Relaxed point defects in MgGeO3 (Cmcm)

Each is one defect in a periodic cell, named by the atoms that it adds and removes. Nearby atoms may have rearranged, and its site needn't be the most stable one. Unless it was free, the lattice is the bulk crystal's, which may come from another functional.

Ge in place of one O atom (Ge25Mg24O71, charge +2), loosely relaxed in r2SCAN:
120
Lattice="8.4284 0 -6.9308 8.4284 0 6.9308 0 -9.3411 -6.9308" pbc="T T T"
Ge 8.428 -9.332 -13.836
O 7.022 -8.027 -10.797
O 9.835 -8.027 -10.797
Ge 5.618 -9.308 -10.388
Ge 11.239 -9.308 -10.388
Ge 8.429 -9.234 -10.362
Ge 8.432 -4.687 -9.283
O 2.799 -8.585 -8.672
O 5.587 -8.568 -8.647
O 11.269 -8.568 -8.647
O 8.428 -8.488 -8.625
Mg 6.928 -7.157 -8.366
Mg 9.928 -7.157 -8.365
O 7.111 -3.652 -8.418
O 9.747 -3.65 -8.416
O 8.428 -5.76 -7.669
O 5.687 -5.815 -7.359
O 11.169 -5.815 -7.359
Ge 6.964 -4.522 -6.775
Ge 9.893 -4.522 -6.775
O 1.417 -8.103 -6.541
O 4.223 -8.125 -6.524
O 7.021 -8.102 -6.492
O 9.835 -8.102 -6.492
O 12.633 -8.125 -6.524
O 15.44 -8.103 -6.54
O 5.529 -3.396 -6.435
O 11.328 -3.396 -6.435
O 8.428 -3.425 -6.277
Mg 2.899 -7.031 -5.355
Mg 13.957 -7.03 -5.353
O 1.434 -5.635 -5.327
O 15.423 -5.635 -5.328
Mg 5.651 -6.929 -5.174
Mg 11.206 -6.929 -5.174
O 4.245 -5.476 -5.222
O 7.073 -5.477 -5.203
O 9.785 -5.476 -5.202
O 12.611 -5.476 -5.223
O 8.429 -0.696 -5.161
Mg 7.041 -2.15 -5.056
Mg 9.816 -2.15 -5.056
Mg 8.429 -6.964 -4.978
O 4.253 -8.135 -3.903
O 7.036 -8.126 -3.883
O 9.821 -8.125 -3.883
O 12.603 -8.135 -3.902
O 2.872 -3.518 -3.883
O 13.982 -3.514 -3.885
O 5.687 -3.429 -3.881
O 11.17 -3.43 -3.88
O 8.428 -3.402 -3.807
Ge 1.742 -4.952 -3.718
Ge 15.11 -4.949 -3.724
Ge 4.366 -4.684 -3.458
Ge 12.493 -4.683 -3.459
Ge 7.069 -4.657 -3.449
Ge 9.787 -4.657 -3.448
O 3.096 -5.994 -3.057
O 13.762 -5.995 -3.058
O 5.73 -5.914 -3.067
O 8.428 -5.912 -3.053
O 11.128 -5.913 -3.066
O 4.222 -1.248 -3.053
O 12.633 -1.247 -3.051
O 7.034 -1.175 -3.049
O 9.823 -1.175 -3.049
Mg 4.268 -7.122 -1.782
Mg 7.033 -7.13 -1.753
Mg 9.823 -7.13 -1.753
Mg 12.588 -7.122 -1.783
Mg 2.832 -2.422 -1.824
Mg 14.025 -2.422 -1.822
O 5.628 -8.585 -1.741
O 8.428 -8.594 -1.737
O 4.235 -3.874 -1.736
O 7.029 -3.864 -1.737
O 9.827 -3.864 -1.737
O 12.621 -3.874 -1.736
Mg 5.624 -2.395 -1.714
Mg 8.428 -2.384 -1.743
Mg 11.232 -2.395 -1.715
O 5.583 -5.919 -0.482
O 8.428 -5.932 -0.489
O 11.273 -5.919 -0.481
O 4.221 -1.25 -0.415
O 12.636 -1.25 -0.415
O 1.391 -1.212 -0.381
O 7.035 -1.223 -0.435
O 9.822 -1.223 -0.435
O 15.465 -1.212 -0.381
Ge 7.022 -4.683 -0.072
Ge 9.834 -4.683 -0.072
Ge 4.228 -4.671 -0.01
Ge 12.629 -4.671 -0.01
Ge 2.812 -0.029 -0.022
Ge 5.616 -0.033 0.019
Ge 8.428 -0.018 0.027
Ge 11.24 -0.033 0.019
Ge 14.045 -0.029 -0.021
O 5.657 -3.482 0.442
O 8.428 -3.523 0.444
O 11.199 -3.483 0.443
Mg 8.429 -7.033 1.477
Mg 4.199 -2.236 1.691
Mg 12.658 -2.236 1.692
O 5.642 -0.822 1.735
O 8.428 -0.8 1.738
O 11.215 -0.823 1.735
O 2.814 -0.744 1.739
O 14.043 -0.744 1.74
Mg 7.052 -2.304 1.836
Mg 9.804 -2.305 1.838
O 8.426 -3.346 3.045
Ge 5.615 -0.023 3.456
Ge 8.429 -0.02 3.452
Ge 11.241 -0.023 3.456
O 7.009 -1.235 3.899
O 9.848 -1.235 3.899
Mg 8.428 -2.119 5.291

Ge in place of one O atom (Ge25Mg24O71, charge +4), loosely relaxed in r2SCAN:
120
Lattice="8.4284 0 -6.9308 8.4284 0 6.9308 0 -9.3411 -6.9308" pbc="T T T"
O 7.161 -8.037 -10.934
O 9.702 -8.039 -10.932
Ge 11.286 -9.338 -10.361
Ge 8.431 -6.915 -10.139
O 8.429 -8.288 -8.796
O 2.823 -8.562 -8.671
O 14.034 -8.562 -8.671
O 5.64 -8.539 -8.651
O 11.217 -8.539 -8.65
Mg 8.428 -2.469 -8.71
Mg 6.885 -7.133 -8.072
Mg 9.972 -7.134 -8.069
O 8.428 -5.891 -7.436
O 5.6 -5.88 -7.316
O 11.257 -5.88 -7.316
Ge 2.809 -9.327 -6.94
Ge 14.048 -9.326 -6.94
Ge 7.016 -4.642 -6.923
Ge 9.841 -4.641 -6.923
O 1.389 -8.121 -6.571
O 15.468 -8.121 -6.571
O 8.429 -3.438 -6.555
O 4.218 -8.105 -6.506
O 12.639 -8.104 -6.505
O 5.619 -3.421 -6.523
O 11.238 -3.421 -6.522
O 7.043 -8.155 -6.43
O 9.814 -8.155 -6.429
Mg 2.824 -6.894 -5.265
Mg 14.033 -6.894 -5.263
Mg 7.006 -2.263 -5.285
Mg 9.853 -2.263 -5.284
O 8.429 -0.846 -5.264
O 1.358 -5.484 -5.182
O 15.5 -5.483 -5.181
O 4.209 -5.426 -5.187
O 7.035 -5.445 -5.213
O 9.823 -5.445 -5.213
O 12.649 -5.426 -5.187
O 5.652 -0.73 -5.176
O 11.206 -0.73 -5.176
Mg 5.602 -6.89 -5.087
Mg 11.255 -6.891 -5.087
Mg 8.429 -6.897 -4.976
O 4.2 -8.096 -3.866
O 7.029 -8.124 -3.859
O 9.828 -8.123 -3.859
O 12.658 -8.096 -3.865
O 2.856 -3.394 -3.913
O 5.63 -3.412 -3.895
O 8.429 -3.401 -3.917
O 11.227 -3.412 -3.894
O 14 -3.393 -3.914
Ge 8.428 -0.153 -3.588
Ge 4.258 -4.651 -3.463
Ge 12.599 -4.651 -3.463
Ge 1.538 -4.59 -3.51
Ge 7.04 -4.622 -3.484
Ge 9.817 -4.622 -3.484
Ge 15.319 -4.589 -3.51
Ge 5.571 0.001 -3.43
O 2.807 -5.886 -3.054
O 5.642 -5.89 -3.056
O 8.428 -5.88 -3.075
O 11.215 -5.89 -3.056
O 14.051 -5.886 -3.054
O 4.222 -1.233 -3.027
O 7.015 -1.168 -3.028
O 9.842 -1.168 -3.027
O 12.634 -1.232 -3.027
Mg 4.229 -7.085 -1.793
Mg 7.012 -7.106 -1.833
Mg 9.844 -7.106 -1.832
Mg 12.628 -7.086 -1.793
O 1.41 -3.92 -1.758
O 15.447 -3.921 -1.758
O 7.024 -3.843 -1.755
O 9.832 -3.843 -1.755
Mg 5.593 -2.426 -1.752
Mg 11.263 -2.425 -1.755
O 8.428 -8.567 -1.748
O 4.21 -3.888 -1.732
O 12.646 -3.888 -1.732
Mg 2.807 -2.416 -1.67
Mg 8.428 -2.403 -1.671
Mg 14.05 -2.416 -1.669
O 8.429 -5.833 -0.518
O 5.634 -5.882 -0.406
O 11.222 -5.882 -0.406
O 1.426 -1.25 -0.427
O 15.431 -1.25 -0.426
O 4.208 -1.236 -0.4
O 7.05 -1.188 -0.421
O 9.807 -1.187 -0.421
O 12.649 -1.236 -0.4
Ge 4.229 -4.653 0.012
Ge 12.628 -4.653 0.012
Ge 7.011 -4.625 -0.047
Ge 9.846 -4.624 -0.047
Ge 5.583 -0.026 0.033
Ge 11.275 -0.026 0.033
Ge 8.429 -0.048 0.157
O 5.637 -3.417 0.418
O 8.428 -3.427 0.422
O 11.22 -3.417 0.418
Mg 8.428 -6.893 1.09
Mg 6.988 -2.249 1.69
Mg 9.87 -2.249 1.691
O 5.61 -0.787 1.75
O 11.247 -0.787 1.75
Mg 4.185 -2.22 1.764
Mg 12.672 -2.221 1.763
O 8.429 -0.851 1.795
O 8.428 -3.561 3.084
Ge 5.63 -0.023 3.484
Ge 8.428 -0.045 3.503
Ge 11.226 -0.023 3.484
O 7.021 -1.265 3.898
O 9.835 -1.265 3.898
Ge 8.428 -0.059 6.86

Ge in place of one O atom (Ge25Mg24O71, charge -2), loosely relaxed in r2SCAN:
120
Lattice="8.4284 0 -6.9308 8.4284 0 6.9308 0 -9.3411 -6.9308" pbc="T T T"
Ge 8.428 -9.329 -13.827
O 6.889 -8.261 -10.783
O 9.969 -8.264 -10.785
Ge 8.43 -9.316 -10.375
Ge 8.427 -6.379 -10.174
O 8.429 -8.7 -8.566
O 5.592 -8.584 -8.576
O 11.266 -8.585 -8.577
O 2.807 -8.536 -8.614
O 14.05 -8.537 -8.614
Mg 7.01 -7.19 -8.274
Mg 9.85 -7.19 -8.279
O 5.669 -5.872 -7.379
O 11.187 -5.873 -7.379
O 8.427 -5.846 -7.239
Ge 2.808 -9.285 -6.862
Ge 14.05 -9.285 -6.861
Ge 7.028 -4.598 -6.927
Ge 9.827 -4.599 -6.93
O 1.392 -8.08 -6.475
O 15.465 -8.08 -6.475
O 5.589 -3.419 -6.512
O 8.427 -3.383 -6.457
O 11.266 -3.419 -6.514
O 4.223 -8.105 -6.417
O 7.035 -8.124 -6.44
O 9.823 -8.124 -6.441
O 12.635 -8.105 -6.417
O 4.222 -5.443 -5.256
O 12.635 -5.442 -5.257
Mg 8.428 -6.865 -5.161
O 7.006 -5.422 -5.22
O 9.849 -5.421 -5.221
Mg 7.023 -2.216 -5.178
Mg 9.835 -2.217 -5.187
O 5.583 -0.821 -5.163
O 8.429 -0.774 -5.16
O 11.276 -0.822 -5.163
Mg 5.594 -6.895 -5.135
Mg 11.262 -6.894 -5.137
Mg 2.751 -6.87 -4.96
Mg 14.106 -6.869 -4.965
O 7.029 -8.1 -3.851
O 9.827 -8.099 -3.852
O 2.813 -3.43 -3.923
O 5.619 -3.416 -3.925
O 8.427 -3.417 -3.907
O 11.236 -3.415 -3.927
O 14.044 -3.43 -3.923
O 4.259 -8.149 -3.822
O 12.598 -8.146 -3.821
Ge 4.243 -4.641 -3.497
Ge 7.029 -4.646 -3.513
Ge 9.825 -4.644 -3.514
Ge 12.61 -4.639 -3.498
Ge 8.429 -9.315 -3.43
Ge 1.417 -4.601 -3.423
Ge 15.429 -4.607 -3.411
Ge 5.584 -0.081 -3.395
Ge 11.273 -0.083 -3.395
O 3.034 -5.928 -3.08
O 5.685 -5.89 -3.122
O 8.428 -5.884 -3.122
O 11.17 -5.888 -3.123
O 13.82 -5.925 -3.081
O 4.187 -1.257 -2.962
O 7.03 -1.29 -2.992
O 9.828 -1.29 -2.99
O 12.671 -1.258 -2.961
Mg 4.213 -7.079 -1.836
Mg 7.009 -7.064 -1.787
Mg 9.848 -7.063 -1.79
Mg 12.645 -7.078 -1.834
O 7.018 -3.852 -1.795
O 9.838 -3.851 -1.796
O 4.207 -3.849 -1.764
O 12.648 -3.848 -1.764
Mg 8.427 -2.398 -1.788
O 8.428 -8.524 -1.703
O 1.421 -3.745 -1.666
O 15.431 -3.743 -1.664
Mg 5.615 -2.414 -1.67
Mg 11.239 -2.413 -1.668
Mg 2.832 -2.37 -1.614
Mg 14.022 -2.367 -1.609
O 5.56 -5.883 -0.582
O 8.429 -5.879 -0.585
O 11.296 -5.882 -0.584
O 1.415 -1.184 -0.362
O 4.195 -1.213 -0.367
O 12.662 -1.213 -0.367
O 15.441 -1.184 -0.363
O 6.988 -1.255 -0.343
O 9.869 -1.255 -0.341
Ge 4.209 -4.694 -0.05
Ge 6.986 -4.627 -0.102
Ge 9.871 -4.628 -0.103
Ge 12.647 -4.694 -0.05
Ge 8.429 -0.081 0.071
Ge 5.595 -0.011 0.076
Ge 11.263 -0.01 0.076
O 5.575 -3.398 0.343
O 8.429 -3.416 0.319
O 11.281 -3.397 0.342
Mg 8.429 -6.721 1.238
O 6.943 -5.38 1.526
O 9.916 -5.378 1.526
Mg 4.225 -2.282 1.654
Mg 9.818 -2.295 1.749
Mg 12.633 -2.282 1.658
Mg 7.041 -2.298 1.757
O 5.632 -0.813 1.791
O 8.429 -0.789 1.785
O 11.227 -0.811 1.792
O 8.432 -3.231 3.013
Ge 5.631 -0.01 3.517
Ge 11.227 -0.009 3.517
O 7.028 -1.188 3.954
O 9.83 -1.186 3.955
Mg 8.428 -2.378 5.075

Ge in place of one O atom (Ge25Mg24O71, charge +3, atomic moments summing to 0.7 μB), loosely relaxed in r2SCAN:
120
Lattice="8.4284 0 -6.9308 8.4284 0 6.9308 0 -9.3411 -6.9308" pbc="T T T"
O 9.693 -7.995 -10.959
O 7.13 -8.014 -10.947
Ge 5.588 -9.317 -10.38
Ge 11.273 -9.323 -10.377
Ge 8.429 -6.763 -10.082
O 8.428 -8.217 -8.833
O 5.634 -8.538 -8.656
O 11.221 -8.536 -8.66
O 6.999 -3.911 -8.655
Mg 8.429 -2.498 -8.748
Mg 6.885 -7.143 -8.068
Mg 9.972 -7.142 -8.067
O 8.429 -5.883 -7.44
O 5.613 -5.878 -7.318
O 11.245 -5.876 -7.317
Ge 2.813 -9.326 -6.953
Ge 14.045 -9.326 -6.952
Ge 7.016 -4.632 -6.912
Ge 9.843 -4.63 -6.911
O 1.394 -8.117 -6.596
O 15.465 -8.117 -6.594
O 4.227 -8.111 -6.51
O 12.63 -8.112 -6.512
O 5.613 -3.413 -6.509
O 8.429 -3.43 -6.53
O 11.247 -3.413 -6.506
O 7.054 -8.171 -6.431
O 9.805 -8.171 -6.431
Mg 2.833 -6.888 -5.275
Mg 14.027 -6.89 -5.273
Mg 7.011 -2.242 -5.268
Mg 9.845 -2.241 -5.267
O 8.428 -0.816 -5.269
O 4.227 -5.42 -5.206
O 7.044 -5.443 -5.212
O 9.815 -5.442 -5.211
O 12.633 -5.42 -5.205
Mg 5.608 -6.882 -5.09
Mg 11.252 -6.882 -5.09
Mg 8.43 -6.897 -4.964
O 4.216 -8.105 -3.885
O 7.034 -8.135 -3.871
O 9.823 -8.134 -3.871
O 12.638 -8.104 -3.885
O 2.825 -3.438 -3.885
O 5.64 -3.401 -3.891
O 8.429 -3.395 -3.902
O 11.217 -3.399 -3.889
O 14.031 -3.435 -3.888
Ge 8.424 -0.054 -3.6
Ge 4.274 -4.647 -3.469
Ge 7.043 -4.623 -3.474
Ge 9.815 -4.623 -3.473
Ge 12.585 -4.645 -3.469
Ge 1.526 -4.703 -3.441
Ge 15.331 -4.698 -3.447
O 2.947 -5.901 -3.053
O 5.676 -5.886 -3.066
O 8.429 -5.881 -3.072
O 11.183 -5.885 -3.065
O 13.915 -5.897 -3.053
O 9.823 -1.131 -3.053
O 4.231 -1.228 -3.042
O 12.627 -1.23 -3.041
O 7.033 -1.139 -3.05
O 5.604 -8.561 -1.753
O 8.428 -8.568 -1.756
O 11.253 -8.561 -1.753
Mg 4.228 -7.075 -1.815
Mg 7.012 -7.098 -1.802
Mg 9.845 -7.098 -1.802
Mg 12.629 -7.075 -1.816
Mg 5.604 -2.415 -1.764
Mg 11.255 -2.417 -1.758
O 1.432 -3.907 -1.72
O 4.228 -3.873 -1.729
O 12.631 -3.873 -1.729
O 7.031 -3.839 -1.746
O 9.826 -3.838 -1.745
Mg 2.812 -2.422 -1.688
Mg 8.428 -2.384 -1.698
Mg 14.047 -2.423 -1.685
O 8.429 -5.848 -0.514
O 7.056 -1.182 -0.45
O 9.801 -1.181 -0.453
O 5.624 -5.883 -0.425
O 11.234 -5.882 -0.425
O 1.429 -1.248 -0.433
O 4.212 -1.237 -0.412
O 12.644 -1.237 -0.415
O 15.428 -1.248 -0.434
Ge 4.228 -4.649 0.003
Ge 7.015 -4.626 -0.031
Ge 9.844 -4.625 -0.029
Ge 12.631 -4.649 0.003
Ge 5.59 -0.038 0.027
Ge 11.267 -0.038 0.028
Ge 8.429 -0.087 0.188
O 5.636 -3.419 0.428
O 8.429 -3.432 0.442
O 11.224 -3.418 0.429
Mg 8.433 -6.908 1.123
O 7.052 -5.494 1.721
O 9.809 -5.491 1.719
Mg 4.188 -2.231 1.741
Mg 12.668 -2.232 1.743
O 5.626 -0.811 1.742
O 11.23 -0.812 1.742
O 2.785 -0.726 1.741
O 14.07 -0.73 1.739
Mg 6.99 -2.318 1.807
Mg 9.866 -2.32 1.816
O 8.429 -0.892 1.81
O 8.428 -3.586 3.118
Ge 5.626 -0.027 3.471
Ge 8.429 -0.045 3.505
Ge 11.233 -0.026 3.47
O 7.019 -1.271 3.897
O 9.839 -1.271 3.897
Ge 8.428 -0.062 6.853

Ge in place of one O atom (Ge25Mg24O71, charge -1, atomic moments summing to 0.6 μB), loosely relaxed in r2SCAN:
120
Lattice="8.4284 0 -6.9308 8.4284 0 6.9308 0 -9.3411 -6.9308" pbc="T T T"
O 6.941 -8.215 -10.802
O 9.918 -8.218 -10.804
Ge 8.43 -9.329 -10.372
Ge 8.429 -6.287 -10.016
O 8.429 -8.681 -8.565
O 5.595 -8.581 -8.59
O 11.262 -8.582 -8.591
O 2.811 -8.539 -8.622
O 14.046 -8.54 -8.622
Mg 6.986 -7.209 -8.25
Mg 9.873 -7.209 -8.254
O 5.662 -5.876 -7.381
O 11.194 -5.877 -7.38
O 8.427 -5.839 -7.311
Ge 2.804 -9.287 -6.872
Ge 14.053 -9.288 -6.872
Ge 7.023 -4.599 -6.934
Ge 9.832 -4.6 -6.936
Ge 8.429 -0.009 -6.911
O 1.387 -8.089 -6.488
O 15.47 -8.089 -6.487
O 5.59 -3.418 -6.511
O 8.428 -3.392 -6.472
O 11.265 -3.418 -6.512
O 4.223 -8.105 -6.431
O 7.031 -8.127 -6.438
O 9.827 -8.126 -6.439
O 12.635 -8.105 -6.431
O 4.228 -5.438 -5.251
O 12.628 -5.438 -5.252
O 7.023 -5.427 -5.229
O 9.833 -5.427 -5.23
Mg 7.025 -2.216 -5.184
Mg 9.834 -2.216 -5.191
O 5.596 -0.8 -5.164
O 8.429 -0.778 -5.167
O 11.262 -0.801 -5.165
Mg 5.607 -6.893 -5.14
Mg 8.428 -6.884 -5.129
Mg 11.249 -6.892 -5.141
Mg 2.789 -6.873 -4.98
Mg 14.067 -6.872 -4.984
O 7.026 -8.101 -3.852
O 9.831 -8.101 -3.852
O 2.83 -3.418 -3.929
O 5.633 -3.414 -3.921
O 8.427 -3.415 -3.904
O 11.222 -3.413 -3.922
O 14.025 -3.417 -3.93
O 4.242 -8.137 -3.83
O 12.615 -8.135 -3.83
Ge 4.259 -4.639 -3.494
Ge 7.035 -4.647 -3.507
Ge 9.82 -4.646 -3.508
Ge 12.595 -4.637 -3.494
Ge 8.429 -9.324 -3.433
Ge 1.449 -4.578 -3.439
Ge 15.4 -4.579 -3.434
Ge 5.603 -0.051 -3.41
Ge 11.254 -0.053 -3.411
O 3.023 -5.905 -3.08
O 5.685 -5.891 -3.114
O 8.428 -5.89 -3.112
O 11.17 -5.89 -3.114
O 13.833 -5.903 -3.081
O 7.031 -1.264 -2.998
O 9.827 -1.265 -2.996
O 4.204 -1.243 -2.975
O 12.654 -1.244 -2.974
Mg 4.219 -7.076 -1.835
Mg 7.013 -7.076 -1.794
Mg 9.844 -7.075 -1.796
Mg 12.638 -7.075 -1.834
O 4.216 -3.851 -1.758
O 7.022 -3.864 -1.782
O 9.834 -3.864 -1.783
O 12.639 -3.85 -1.758
Mg 8.427 -2.415 -1.78
O 8.428 -8.537 -1.709
O 1.429 -3.753 -1.681
O 15.424 -3.752 -1.681
Mg 5.624 -2.417 -1.681
Mg 11.231 -2.417 -1.68
Mg 2.838 -2.367 -1.622
Mg 14.016 -2.366 -1.619
O 8.428 -5.891 -0.561
O 5.578 -5.885 -0.546
O 11.278 -5.885 -0.547
O 1.418 -1.199 -0.374
O 4.195 -1.219 -0.368
O 12.662 -1.219 -0.367
O 15.439 -1.198 -0.375
O 6.993 -1.257 -0.35
O 9.864 -1.257 -0.349
Ge 6.995 -4.646 -0.078
Ge 9.861 -4.647 -0.079
Ge 4.209 -4.689 -0.044
Ge 12.647 -4.689 -0.044
Ge 8.429 -0.078 0.067
Ge 5.593 -0.017 0.071
Ge 11.265 -0.016 0.071
O 8.429 -3.438 0.345
O 5.597 -3.419 0.365
O 11.259 -3.42 0.365
Mg 8.429 -6.796 1.234
O 6.981 -5.428 1.579
O 9.877 -5.427 1.579
Mg 4.216 -2.269 1.668
Mg 7.037 -2.277 1.743
Mg 9.821 -2.277 1.737
Mg 12.641 -2.268 1.672
O 5.625 -0.806 1.785
O 8.429 -0.786 1.779
O 11.233 -0.805 1.785
O 8.43 -3.244 3.005
Ge 5.624 -0.011 3.512
Ge 11.234 -0.01 3.512
O 7.023 -1.194 3.944
O 9.835 -1.193 3.945
Mg 8.427 -2.383 5.084

Ge in place of one Mg atom (Ge25Mg23O72, charge +2), loosely relaxed in r2SCAN:
120
Lattice="8.4284 0 -6.9308 8.4284 0 6.9308 0 -9.3411 -6.9308" pbc="T T T"
O 6.993 -8.107 -10.786
O 9.864 -8.106 -10.786
Ge 8.429 -9.284 -10.424
O 8.428 -5.892 -9.919
O 8.428 -8.569 -8.657
Mg 8.427 -2.43 -8.704
O 2.792 -8.55 -8.62
O 5.608 -8.567 -8.635
O 11.249 -8.567 -8.635
O 14.065 -8.551 -8.62
Mg 4.216 -7.098 -8.625
Mg 7.028 -7.117 -8.63
Mg 9.829 -7.117 -8.63
Mg 12.642 -7.097 -8.625
O 5.622 -5.905 -7.356
O 11.233 -5.904 -7.357
O 8.428 -5.898 -7.334
Ge 4.224 -4.681 -6.938
Ge 7.027 -4.658 -6.927
Ge 9.829 -4.658 -6.927
Ge 12.631 -4.68 -6.938
Ge 8.429 -0.026 -6.948
O 4.204 -8.108 -6.488
O 7.03 -8.12 -6.501
O 9.827 -8.12 -6.501
O 12.653 -8.108 -6.488
O 5.611 -3.436 -6.52
O 8.428 -3.419 -6.519
O 11.244 -3.436 -6.519
O 1.273 -8.002 -6.447
O 15.583 -8.003 -6.448
Mg 8.428 -6.922 -5.28
Mg 5.619 -6.917 -5.213
Mg 11.237 -6.917 -5.213
O 4.193 -5.468 -5.206
O 7.023 -5.458 -5.211
O 9.833 -5.457 -5.211
O 12.663 -5.468 -5.206
Mg 7.03 -2.224 -5.181
Mg 9.828 -2.224 -5.182
O 8.429 -0.765 -5.209
Mg 2.832 -6.954 -5.043
Mg 14.023 -6.954 -5.044
O 7.02 -8.121 -3.87
O 9.837 -8.121 -3.871
O 2.766 -3.489 -3.912
O 14.09 -3.488 -3.912
O 5.603 -3.43 -3.906
O 8.427 -3.43 -3.911
O 11.253 -3.43 -3.906
O 4.228 -8.119 -3.849
O 12.629 -8.119 -3.849
Ge 4.212 -4.67 -3.476
Ge 7.017 -4.655 -3.509
Ge 9.838 -4.655 -3.509
Ge 12.645 -4.67 -3.476
Ge 1.388 -4.696 -3.409
Ge 15.467 -4.696 -3.409
Ge 5.62 -0.005 -3.437
Ge 11.236 -0.005 -3.437
O 2.802 -5.91 -3.061
O 5.626 -5.896 -3.07
O 8.428 -5.883 -3.053
O 11.23 -5.895 -3.071
O 14.054 -5.911 -3.061
O 7.031 -1.228 -3.062
O 9.826 -1.229 -3.062
O 4.21 -1.242 -3.037
O 12.647 -1.242 -3.037
Mg 7.009 -7.103 -1.934
Mg 9.849 -7.103 -1.935
O 7.032 -3.853 -1.779
O 9.823 -3.853 -1.78
Mg 5.61 -2.406 -1.777
Mg 8.427 -2.368 -1.833
Mg 11.245 -2.406 -1.776
O 8.429 -8.552 -1.732
O 1.405 -3.872 -1.721
O 4.215 -3.886 -1.746
O 12.639 -3.886 -1.746
O 15.45 -3.872 -1.721
Mg 2.817 -2.431 -1.711
Mg 14.038 -2.431 -1.711
O 5.631 -5.875 -0.46
O 8.428 -5.9 -0.486
O 11.224 -5.876 -0.46
O 1.431 -1.18 -0.4
O 4.234 -1.247 -0.413
O 7.026 -1.247 -0.419
O 9.831 -1.248 -0.419
O 12.623 -1.247 -0.413
O 15.427 -1.18 -0.4
Ge 6.972 -4.607 -0.093
Ge 9.884 -4.607 -0.094
Ge 2.874 -0.023 0.004
Ge 5.64 -0.016 0.016
Ge 8.429 -0.029 -0.003
Ge 11.218 -0.015 0.016
Ge 13.984 -0.023 0.004
O 8.428 -3.504 0.41
O 5.619 -3.444 0.426
O 11.237 -3.444 0.426
Ge 8.428 -6.779 1.161
O 7.099 -5.582 1.681
O 9.757 -5.582 1.68
Mg 4.205 -2.249 1.723
Mg 12.654 -2.249 1.72
O 2.809 -0.758 1.733
O 5.619 -0.796 1.745
O 8.429 -0.807 1.74
O 11.239 -0.796 1.745
O 14.049 -0.758 1.732
Mg 7.017 -2.26 1.762
Mg 9.841 -2.26 1.761
O 8.427 -3.486 3.03
Ge 5.619 -0.017 3.476
Ge 8.429 -0.018 3.461
Ge 11.238 -0.017 3.476
O 7.026 -1.246 3.899
O 9.831 -1.246 3.9

Ge in place of one Mg atom (Ge25Mg23O72, charge +1, atomic moments summing to 0.9 μB), loosely relaxed in r2SCAN:
120
Lattice="8.4284 0 -6.9308 8.4284 0 6.9308 0 -9.3411 -6.9308" pbc="T T T"
O 6.961 -8.12 -10.784
O 9.895 -8.12 -10.785
Ge 8.428 -9.287 -10.437
O 8.428 -5.88 -9.97
O 2.816 -8.568 -8.667
O 8.428 -8.56 -8.675
O 14.039 -8.568 -8.667
Mg 7.017 -7.119 -8.659
Mg 9.839 -7.119 -8.658
Mg 8.428 -2.401 -8.652
O 5.605 -8.572 -8.648
O 11.25 -8.571 -8.648
Mg 4.215 -7.106 -8.636
Mg 12.641 -7.106 -8.636
O 7.025 -3.867 -8.646
O 5.623 -5.905 -7.358
O 8.428 -5.9 -7.358
O 11.233 -5.905 -7.358
Ge 4.225 -4.68 -6.937
Ge 7.028 -4.67 -6.923
Ge 9.829 -4.67 -6.923
Ge 12.632 -4.68 -6.937
O 1.409 -8.09 -6.545
O 4.215 -8.11 -6.506
O 7.03 -8.121 -6.516
O 9.826 -8.121 -6.516
O 12.641 -8.11 -6.506
O 15.447 -8.09 -6.545
O 5.616 -3.447 -6.51
O 8.428 -3.439 -6.503
O 11.24 -3.447 -6.51
Mg 8.429 -6.944 -5.27
Mg 5.619 -6.929 -5.205
Mg 11.238 -6.929 -5.205
O 4.2 -5.468 -5.203
O 7.029 -5.473 -5.203
O 9.828 -5.473 -5.203
O 12.657 -5.468 -5.203
Mg 7.028 -2.227 -5.191
Mg 9.829 -2.227 -5.192
O 8.428 -0.758 -5.213
Mg 2.828 -6.958 -5.093
Mg 14.03 -6.958 -5.093
O 4.223 -8.12 -3.878
O 7.023 -8.116 -3.887
O 9.834 -8.116 -3.887
O 12.634 -8.121 -3.878
O 2.79 -3.462 -3.903
O 14.066 -3.461 -3.903
O 5.614 -3.445 -3.899
O 8.428 -3.448 -3.9
O 11.242 -3.446 -3.899
Ge 4.215 -4.67 -3.47
Ge 7.021 -4.674 -3.492
Ge 9.835 -4.674 -3.492
Ge 12.641 -4.67 -3.471
Ge 5.611 -0.021 -3.451
Ge 11.245 -0.021 -3.451
Ge 1.403 -4.657 -3.411
Ge 15.453 -4.656 -3.411
O 2.799 -5.9 -3.056
O 5.62 -5.903 -3.054
O 11.236 -5.903 -3.055
O 14.057 -5.9 -3.056
O 7.036 -1.235 -3.064
O 9.819 -1.235 -3.064
O 8.428 -5.891 -3.007
O 4.21 -1.247 -3.045
O 12.646 -1.248 -3.046
Mg 7.003 -7.123 -1.841
Mg 9.853 -7.123 -1.842
O 7.032 -3.863 -1.764
O 9.823 -3.863 -1.764
Mg 5.611 -2.409 -1.757
Mg 8.428 -2.377 -1.837
Mg 11.245 -2.409 -1.757
O 8.428 -8.558 -1.745
O 1.402 -3.867 -1.715
O 4.212 -3.883 -1.74
O 12.644 -3.883 -1.74
Mg 2.813 -2.413 -1.699
Mg 14.042 -2.413 -1.699
O 5.629 -5.879 -0.445
O 8.428 -5.92 -0.369
O 11.228 -5.879 -0.445
O 1.407 -1.222 -0.419
O 4.214 -1.241 -0.419
O 7.02 -1.243 -0.428
O 9.836 -1.243 -0.428
O 12.642 -1.241 -0.419
O 15.449 -1.222 -0.42
Ge 6.98 -4.608 -0.069
Ge 9.876 -4.608 -0.069
Ge 8.428 -9.34 -0.012
Ge 2.826 -0.003 -0.002
Ge 5.623 -0.011 0.002
Ge 8.428 -0.023 -0.019
Ge 11.233 -0.011 0.002
Ge 14.031 -0.004 -0.002
O 8.428 -3.471 0.411
O 5.609 -3.431 0.418
O 11.248 -3.432 0.417
Ge 8.429 -6.718 1.428
O 7.043 -5.466 1.702
O 9.814 -5.466 1.702
Mg 4.207 -2.246 1.712
Mg 12.65 -2.246 1.712
O 2.813 -0.78 1.728
O 5.618 -0.792 1.732
O 8.429 -0.795 1.725
O 11.239 -0.792 1.732
O 14.043 -0.781 1.728
Mg 7.02 -2.243 1.753
Mg 9.837 -2.243 1.753
O 8.428 -3.456 3.036
Ge 5.618 -0.014 3.463
Ge 8.428 -0.011 3.452
Ge 11.238 -0.014 3.463
O 7.026 -1.24 3.881
O 9.831 -1.24 3.881
